Relaxed crystal structures

Cd5Ni2O8 (Immm), relaxed in r2SCAN:
{"group": "Immm", "cell": {"a": 6.302, "b": 6.543, "c": 9.108}, "sites": [["Ni", "2a", 0, 0, 0], ["Ni", "2b", 0.5, 0, 0], ["Cd", "2d", 0, 0.5, 0], ["Cd", "8k", 0.25, 0.25, 0.25], ["O", "4j", 0.5, 0, 0.2356], ["O", "4i", 0, 0, 0.2074], ["O", "8n", 0.2195, 0.201, 0]]}

NaNi3O6 (C2/m), relaxed in r2SCAN:
{"group": "C2/m", "cell": {"a": 4.919, "b": 8.4, "c": 5.844, "beta": 106.34}, "sites": [["Na", "2c", 0, 0, 0.5], ["Ni", "2b", 0, 0.5, 0], ["Ni", "4g", 0, 0.1669, 0], ["O", "4i", 0.2049, 0, 0.175], ["O", "8j", 0.235, 0.3277, 0.1731]]}
